Relaxed point defects in Sc2Si2Te3S3 (P1)

Each is one defect in a periodic cell, named by the atoms that it adds and removes. Nearby atoms may have rearranged, and its site needn't be the most stable one. Unless it was free, the lattice is the bulk crystal's, which may come from another functional.

S in place of one Si atom (S16Sc10Si9Te15, charge +2), loosely relaxed in r2SCAN+rVV10:
50
Lattice="-6.6831 4.2333 -7.0063 -0.0143 11.3855 -0.0001 9.863 -1.4602 -7.0058" pbc="T T T"
Sc 3.253 6.575 -13.816
Sc 3.249 10.361 -13.768
Si 2.94 2.777 -13.011
S 1.979 4.634 -12.487
S 1.964 12.302 -12.479
Te 1.841 8.462 -12.152
Te 1.024 2.298 -9.085
Te 0.977 6.221 -9.084
Te 4.328 7.919 -9.08
Te -2.352 11.955 -9.059
Te 4.32 11.963 -9.056
Te -2.331 7.928 -9.036
S 4.061 4.244 -8.564
S 0.908 9.933 -8.645
S 7.341 9.906 -8.612
S -2.526 4.227 -8.534
S 6.185 4.256 -8.447
Si -0.343 4.246 -8.307
Si 3.049 9.936 -8.307
Si -3.569 9.941 -8.217
Sc 6.577 0.453 -7.054
Sc -0.051 8.058 -7.064
Sc -0.047 11.834 -7.105
Sc 3.17 2.293 -6.996
Sc 3.154 6.201 -7.037
Sc 6.54 8.015 -7.016
Sc -3.27 6.172 -6.939
Sc -3.344 13.683 -6.937
Si 6.274 4.248 -6.245
Si -0.259 4.247 -6.044
Si -3.51 9.934 -5.965
Si 3.043 9.936 -6.045
S 5.373 2.401 -5.674
S -1.224 2.352 -5.57
S 5.345 6.068 -5.649
S -1.215 6.122 -5.505
S 2.048 8.075 -5.542
S 2.036 11.786 -5.53
S -4.462 8.038 -5.449
S -4.475 11.795 -5.391
Te -1.17 9.977 -5.159
Te -4.578 4.258 -5.146
Te 2.05 4.27 -5.106
Te 5.37 9.961 -5.13
Te 0.679 2.061 -2.205
Te -1.801 3.569 -2.055
Te 0.759 9.283 -2.079
Te -1.844 7.775 -1.979
S 0.974 5.709 -1.414
Si -0.425 11.365 -1.268

S in place of one Si atom (S16Sc10Si9Te15, charge +4), loosely relaxed in r2SCAN+rVV10:
50
Lattice="-6.6831 4.2333 -7.0063 -0.0143 11.3855 -0.0001 9.863 -1.4602 -7.0058" pbc="T T T"
S 2.083 4.749 -12.658
S 2.2 12.115 -12.592
Te 2.03 8.691 -12.221
S 2.878 2.892 -12.036
Te 7.582 2.307 -9.062
Te 7.348 6.357 -9.092
Te 0.855 6.54 -9.131
Te 3.722 7.509 -9.133
Te -2.268 7.919 -9.062
Te 4.325 11.721 -9.067
Te -2.249 11.982 -9.109
Te 1.076 2.259 -9
S -2.327 4.328 -8.627
S 0.758 9.94 -8.523
S 4.071 4.197 -8.449
S 7.532 9.861 -8.392
Si -3.545 9.995 -8.366
Si -0.194 4.259 -8.255
Si 6.231 4.271 -8.272
Si 2.894 9.814 -8.274
Sc -3.327 13.753 -7.114
Sc 6.518 0.482 -7.043
Sc 3.26 2.207 -6.957
Sc -3.32 6.202 -7.02
Sc -0.076 11.885 -6.977
Sc -0.108 8.114 -6.818
Sc 3.28 6.032 -6.654
Sc 6.687 7.92 -6.746
Si -3.598 9.989 -6.103
Si 6.34 4.222 -6.014
Si -0.269 4.291 -5.98
Si 3.022 9.838 -6.003
S -4.611 11.852 -5.69
S -4.58 8.12 -5.618
S 5.433 2.328 -5.497
S -1.3 2.437 -5.544
S 2.061 11.709 -5.491
S -1.277 6.124 -5.444
S 2.032 7.998 -5.398
S 5.401 6.075 -5.347
Te -4.508 4.283 -5.096
Te 5.378 9.932 -5.136
Te -1.33 10.048 -5.065
Te 2.028 4.08 -5.006
Te 1.146 9.473 -2.152
Te 1.077 1.974 -1.994
S 0.989 5.699 -1.78
Si -0.253 11.365 -1.482
Sc 0.076 7.598 -0.301
Sc 0.04 3.915 -0.133

S in place of one Si atom (S16Sc10Si9Te15, charge -2), loosely relaxed in r2SCAN+rVV10:
50
Lattice="-6.6831 4.2333 -7.0063 -0.0143 11.3855 -0.0001 9.863 -1.4602 -7.0058" pbc="T T T"
S 1.832 5.022 -12.744
S 2.09 13.728 -12.707
S 2.035 11.636 -12.453
Te 1.974 8.503 -12.093
Te 1.016 2.281 -9.061
Te 7.665 2.349 -9.141
Te 4.271 11.971 -9.119
Te 1.04 6.221 -9.047
Te 7.635 6.293 -9.042
Te -2.291 7.897 -9.01
Te 4.39 8.005 -8.99
Te -2.348 11.95 -9.01
S -2.419 4.232 -8.551
S 4.209 4.288 -8.606
S 0.881 9.931 -8.608
S 7.464 9.99 -8.623
Si -0.3 4.252 -8.262
Si 6.352 4.292 -8.307
Si -3.57 9.904 -8.279
Si 3.017 9.972 -8.298
Sc 6.563 0.572 -7.107
Sc 3.247 2.366 -7.074
Sc -0.088 11.859 -7.07
Sc 9.82 2.354 -6.998
Sc 3.291 6.203 -7.042
Sc -0.059 8.005 -7.04
Sc -3.379 6.081 -6.875
Sc 6.742 8.14 -6.863
Sc -3.412 13.775 -6.865
Si -0.223 4.243 -6.003
Si 6.341 4.282 -6.039
Si -3.567 9.896 -6.017
Si 3.04 9.986 -6.04
S 5.316 2.431 -5.581
S 2.079 8.103 -5.552
S 2.042 11.842 -5.561
S -1.14 2.337 -5.523
S -1.138 6.135 -5.498
S 5.355 6.129 -5.52
S -4.557 8.065 -5.49
S -4.562 11.726 -5.508
Te -1.214 9.936 -5.153
Te -4.461 4.254 -5.148
Te 2.116 4.258 -5.145
Te 5.351 10.054 -5.131
Te 1.013 1.863 -1.775
Te 0.977 9.52 -1.755
S 1.003 5.63 -1.7
Si -0.432 11.41 -0.776
Sc 0.05 7.405 -0.128

S in place of one Si atom (S16Sc10Si9Te15, charge +1, atomic moments summing to 0.6 μB), loosely relaxed in r2SCAN+rVV10:
50
Lattice="-6.6831 4.2333 -7.0063 -0.0143 11.3855 -0.0001 9.863 -1.4602 -7.0058" pbc="T T T"
Sc 3.278 10.399 -13.857
Sc 3.267 6.562 -13.847
Si 2.941 2.781 -12.994
S 1.956 4.638 -12.504
S 1.949 12.301 -12.516
Te 1.858 8.495 -12.22
Te 0.943 2.246 -9.076
Te 0.895 6.269 -9.097
Te 4.291 7.917 -9.09
Te 4.268 11.954 -9.051
Te -2.29 7.954 -9.022
Te -2.308 11.942 -9.029
S 7.445 9.922 -8.653
S 6.416 4.257 -8.579
S 0.878 9.926 -8.596
S -2.492 4.224 -8.542
S 3.617 4.174 -8.524
Si -0.334 4.253 -8.274
Si 3.021 9.925 -8.291
Si -3.555 9.941 -8.197
Sc 6.569 0.456 -7.107
Sc 3.116 6.112 -7.069
Sc 6.534 8.023 -7.082
Sc 3.141 2.324 -6.969
Sc -3.345 6.162 -7.002
Sc -0.069 8.038 -6.996
Sc -0.056 11.817 -7.017
Sc -3.356 13.7 -6.94
Si 6.323 4.254 -6.385
Si -0.258 4.245 -6.003
Si 3.018 9.917 -6.03
Si -3.515 9.935 -5.94
S 5.412 2.424 -5.769
S 5.365 6.052 -5.769
S -1.227 2.356 -5.528
S -1.263 6.105 -5.516
S 2.046 8.052 -5.517
S 2.026 11.762 -5.482
S -4.469 8.045 -5.437
S -4.487 11.798 -5.394
Te 5.371 9.953 -5.173
Te -4.58 4.266 -5.109
Te -1.188 9.952 -5.077
Te 2.022 4.273 -5.014
Te 0.914 2.034 -2.063
Te -1.858 3.712 -2.018
Te -1.905 7.7 -1.989
Te 0.998 9.38 -2.01
S 0.999 5.716 -1.432
Si -0.308 11.384 -1.247

S in place of one Si atom (S16Sc10Si9Te15, charge +3, atomic moments summing to 0.6 μB), relaxed in r2SCAN+rVV10:
50
Lattice="-6.6831 4.2333 -7.0063 -0.0143 11.3855 -0.0001 9.863 -1.4602 -7.0058" pbc="T T T"
S 2.953 2.993 -12.77
S 2.118 4.912 -12.567
S 1.92 11.463 -12.476
Te 1.959 8.525 -12.157
Te 7.193 6.414 -9.196
Te 1.101 2.266 -9.063
Te 7.591 2.37 -9.078
Te 3.952 7.558 -9.118
Te -2.23 7.967 -9.079
Te 4.362 11.793 -9.062
Te -2.252 11.999 -9.1
Te 0.944 6.447 -9.041
S -2.336 4.314 -8.632
S 0.863 9.906 -8.552
S 4.036 4.204 -8.475
Si -3.544 10.007 -8.366
Si -0.207 4.229 -8.267
Si 6.191 4.297 -8.293
Si 3.009 9.848 -8.264
S 7.523 9.864 -8.323
Sc -3.311 6.223 -7.068
Sc -3.348 13.767 -7.081
Sc 6.558 0.497 -7.028
Sc 3.246 2.215 -6.969
Sc -0.054 11.879 -7.039
Sc -0.077 8.114 -6.847
Sc 3.191 6.04 -6.735
Sc 6.639 7.888 -6.723
Si -3.564 10.002 -6.103
Si 6.272 4.242 -6.025
Si -0.273 4.271 -5.993
Si 3.062 9.865 -5.989
S -1.286 2.411 -5.55
S -4.559 8.143 -5.634
S -4.583 11.842 -5.621
S 5.406 2.337 -5.509
S -1.261 6.122 -5.472
S 2.062 11.725 -5.515
S 5.287 6.052 -5.363
S 2.051 8.036 -5.4
Te -4.522 4.364 -5.098
Te 5.401 9.959 -5.09
Te -1.284 10.062 -5.079
Te 2.021 4.097 -5.013
Te 1.046 1.946 -1.969
Te 1.037 9.527 -1.971
S 0.992 5.725 -1.789
Si -0.243 11.429 -1.006
Sc 0.069 3.938 -0.174
Sc 0.091 7.558 -0.195

S in place of one Si atom (S16Sc10Si9Te15, charge -1, atomic moments summing to 0.6 μB), loosely relaxed in r2SCAN+rVV10:
50
Lattice="-6.6831 4.2333 -7.0063 -0.0143 11.3855 -0.0001 9.863 -1.4602 -7.0058" pbc="T T T"
S 1.824 5.069 -12.787
S 2.249 13.77 -12.685
S 2.052 11.676 -12.47
Te 1.977 8.527 -12.105
Te 7.613 2.364 -9.202
Te 1.022 2.28 -9.055
Te 4.244 11.951 -9.113
Te 1.025 6.211 -9.037
Te 7.617 6.292 -9.044
Te -2.287 7.891 -9.011
Te 4.397 7.996 -8.986
Te -2.343 11.944 -9.018
S 4.181 4.289 -8.606
S 0.873 9.924 -8.589
S 7.449 9.973 -8.6
S -2.435 4.229 -8.532
Si -0.306 4.242 -8.26
Si 6.322 4.3 -8.313
Si -3.577 9.902 -8.286
Si 3.015 9.95 -8.282
Sc 6.541 0.58 -7.122
Sc 3.245 2.365 -7.062
Sc -0.064 11.848 -7.057
Sc 9.833 2.375 -7.03
Sc 3.284 6.199 -7.034
Sc -0.04 8.011 -7.018
Sc -3.352 6.129 -6.911
Sc 6.723 8.114 -6.866
Sc -3.373 13.716 -6.906
Si -0.233 4.238 -6.002
Si 6.34 4.276 -6.045
Si -3.561 9.899 -6.022
Si 3.047 9.974 -6.023
S 5.316 2.433 -5.577
S -1.173 2.345 -5.508
S -1.186 6.112 -5.484
S 5.36 6.129 -5.525
S -4.559 8.063 -5.51
S 2.083 8.092 -5.526
S -4.555 11.734 -5.523
S 2.046 11.832 -5.543
Te -4.477 4.239 -5.068
Te 2.097 4.257 -5.13
Te -1.219 9.935 -5.144
Te 5.372 10.052 -5.133
Te 1.035 1.827 -1.772
Te 1.013 9.555 -1.756
S 0.998 5.644 -1.715
Si -0.442 11.409 -0.798
Sc 0.049 7.419 -0.138
